Relaxed surfaces of Te3Po2 (P3121)

Miller indices refer to the conventional cell with roughly a = 4.4 Å, c = 30.3 Å. A slab's termination, or an adsorbate's site, needn't be the most stable one. Unless it was free, the lattice is the bulk crystal's, which may come from another functional.

A (10-10) slab (18 Po and 27 Te atoms), relaxed in PBEsol:
45
Lattice="4.3885 0 0 0 30.289 0 0 0 24.3823" pbc="T T F"
Po 1.548 12.116 7.343
Te 1.605 0.03 7.415
Te 1.64 6.013 7.404
Po 1.544 18.155 7.372
Te 1.572 24.283 7.443
Po 3.643 2.003 8.36
Po 3.63 8.001 8.364
Te 3.432 14.127 8.373
Te 3.396 20.197 8.437
Te 3.438 26.223 8.397
Te 1.613 4.002 9.413
Te 1.608 10.025 9.399
Te 1.505 16.105 9.417
Po 1.457 22.238 9.52
Po 1.499 28.233 9.487
Po 3.671 12.129 11.06
Po 3.64 18.152 11.068
Te 3.764 0.011 11.194
Te 3.779 6.035 11.16
Te 3.686 24.269 11.17
Po 1.399 2.043 12.195
Po 1.399 8.054 12.187
Te 1.21 14.135 12.179
Te 1.147 20.193 12.191
Te 1.21 26.251 12.204
Te 3.779 4.062 13.222
Te 3.764 10.085 13.188
Te 3.686 16.116 13.212
Po 3.64 22.233 13.315
Po 3.671 28.257 13.322
Po 1.499 12.153 14.895
Po 1.457 18.147 14.862
Te 1.608 0.072 14.983
Te 1.613 6.094 14.969
Te 1.505 24.281 14.965
Te 3.396 20.188 15.945
Po 3.63 2.095 16.018
Po 3.643 8.093 16.022
Te 3.438 14.163 15.985
Te 3.432 26.258 16.009
Te 1.572 16.103 16.939
Te 1.64 4.084 16.978
Te 1.605 10.066 16.967
Po 1.544 22.23 17.01
Po 1.548 28.27 17.04

A (11-20) slab (30 Po and 45 Te atoms), relaxed in PBEsol with the first 30 atoms held:
75
Lattice="7.601 0 0 0 30.289 0 0 0 25.2257" pbc="T T F"
Te 0 10.096 11.2
Te 0.065 4.053 11.281
Te 7.536 16.139 11.281
Po 5.015 8.051 11.538
Po 2.586 12.142 11.538
Po 7.575 22.238 11.493
Po 0.026 28.244 11.493
Po 5.041 2.045 11.583
Te 2.789 6.043 11.61
Te 4.812 14.15 11.61
Po 2.56 18.147 11.583
Te 2.826 0 11.707
Te 4.775 20.193 11.707
Te 2.723 24.246 11.723
Te 4.878 26.236 11.723
Te 3.801 10.096 13.394
Te 3.866 4.053 13.475
Te 3.735 16.139 13.475
Po 1.215 8.051 13.733
Po 6.386 12.142 13.733
Po 3.775 22.238 13.687
Po 3.826 28.244 13.687
Po 1.241 2.045 13.777
Te 6.589 6.043 13.804
Te 1.012 14.15 13.804
Po 6.36 18.147 13.777
Te 6.627 0 13.901
Te 0.974 20.193 13.901
Te 6.524 24.246 13.918
Te 1.077 26.236 13.918
Po 4.9 8.019 7.336
Po 2.701 12.174 7.336
Te 2.832 0.013 7.433
Po 4.876 1.978 7.376
Te 2.868 6.044 7.365
Te 4.733 14.149 7.365
Po 2.725 18.215 7.376
Te 4.769 20.18 7.433
Te 2.82 24.295 7.45
Te 4.781 26.187 7.45
Te 3.841 4.025 9.217
Te 3.801 10.096 9.178
Te 3.76 16.168 9.217
Po 1.127 8.074 9.326
Po 6.474 12.118 9.326
Po 3.786 22.255 9.349
Po 3.815 28.227 9.349
Po 1.138 2.027 9.396
Te 6.61 5.99 9.417
Te 0.991 14.203 9.417
Po 6.464 18.166 9.396
Te 0.989 20.248 9.535
Te 6.575 24.235 9.548
Te 1.026 26.247 9.548
Te 6.612 30.234 9.535
Te 0 10.096 15.508
Te 0.033 4.079 15.57
Te 7.568 16.114 15.57
Po 7.597 22.233 15.766
Po 0.004 28.248 15.766
Po 4.949 8.11 15.93
Po 2.653 12.083 15.93
Te 2.819 0.014 16.045
Po 4.997 2.117 15.966
Te 2.801 6.036 15.981
Te 4.8 14.157 15.981
Po 2.604 18.076 15.966
Te 4.782 20.179 16.045
Te 2.718 24.23 16.091
Te 4.884 26.252 16.091
Te 3.839 4.114 17.687
Te 3.801 10.096 17.655
Te 3.762 16.079 17.687
Po 3.731 22.181 17.841
Po 3.87 28.301 17.841

A (01-11) slab (18 Po and 27 Te atoms), relaxed in PBEsol with the first 16 atoms held:
45
Lattice="4.3885 0 0 -2.1942 30.5265 0 0 0 26.4282" pbc="T T F"
Po -0.731 23.163 11.179
Po 1.418 8.931 11.714
Te -0.66 17.086 11.736
Te 3.826 0.825 11.775
Po 1.418 2.979 12.513
Te -0.562 11.085 12.452
Te 1.535 25.351 12.491
Po 1.463 19.274 13.048
Te 3.842 5.102 13.306
Te -0.988 27.459 13.311
Po 1.508 13.312 13.77
Te -1.069 21.455 13.999
Po 1.508 29.598 14.228
Te 1.648 7.281 14.692
Te -0.988 15.451 14.686
Po 1.463 23.636 14.95
Te 1.699 6.473 7.361
Te 1.675 0.399 8.075
Po 3.708 8.607 8.09
Te 1.657 10.766 8.374
Po 3.695 2.491 8.751
Te -0.557 24.902 8.839
Te 1.676 4.64 9.501
Po -0.605 18.831 9.464
Te 1.277 26.958 9.543
Po -0.887 12.668 10.007
Te 1.202 20.984 10.299
Po -0.644 29.11 10.384
Te 3.808 6.844 10.988
Te 1.153 14.831 10.952
Te 1.671 1.393 15.519
Po 3.645 9.409 15.497
Te 1.477 17.639 15.512
Te 1.661 11.553 16.18
Po 3.706 3.496 16.336
Te -0.651 25.877 16.288
Po -0.725 19.876 16.887
Te 1.707 5.588 17.006
Te 1.264 27.974 17.107
Po -0.74 14.187 17.333
Te 1.219 21.993 17.793
Po -0.606 30.103 17.852
Te 1.168 16.148 18.427
Po -0.627 24.15 18.617
Te -0.678 18.138 19.266

A (10-11) slab (18 Po and 27 Te atoms), relaxed in PBEsol with the first 20 atoms held:
45
Lattice="4.3885 0 0 2.1942 30.5265 0 0 0 26.6111" pbc="T T F"
Te 3.729 23.237 10.921
Te 3.826 8.95 11.13
Te 5.513 19.089 11.42
Te 3.826 29.228 11.71
Te 3.729 14.942 11.919
Te 5.594 25.077 12.237
Te 1.648 4.711 12.361
Po 3.657 20.967 12.88
Po 3.612 0.607 12.957
Po 1.508 10.782 12.958
Po 3.612 6.572 13.654
Po 1.463 16.738 13.731
Po 3.702 26.923 13.653
Te 1.648 2.468 14.25
Te 3.4 12.628 14.374
Te 5.923 22.764 14.692
Te 1.632 8.477 14.901
Te 3.319 18.616 15.191
Te 6.02 28.755 15.481
Te 1.535 14.468 15.69
Te 1.729 23.771 7.317
Te 3.465 19.744 7.912
Te 6.089 29.69 7.998
Te 3.59 25.582 8.518
Te 3.883 5.145 8.704
Po 1.58 21.504 9.139
Po 1.533 1.03 9.176
Po 3.801 11.252 9.336
Po 5.996 27.41 9.828
Po 1.469 7.037 9.89
Po 3.652 17.325 9.977
Te 3.884 2.9 10.433
Te 1.282 13.136 10.655
Te 3.477 24.586 16.004
Te 3.862 4.274 16.168
Po 1.503 20.507 16.532
Po 1.459 0.152 16.747
Po 3.729 10.307 16.749
Po 6.003 26.439 17.285
Po 1.519 6.145 17.463
Po 3.593 16.12 17.531
Te 3.866 2.022 17.917
Te 1.3 12.139 18.152
Te 3.862 7.996 18.599
Te 3.813 13.95 19.338
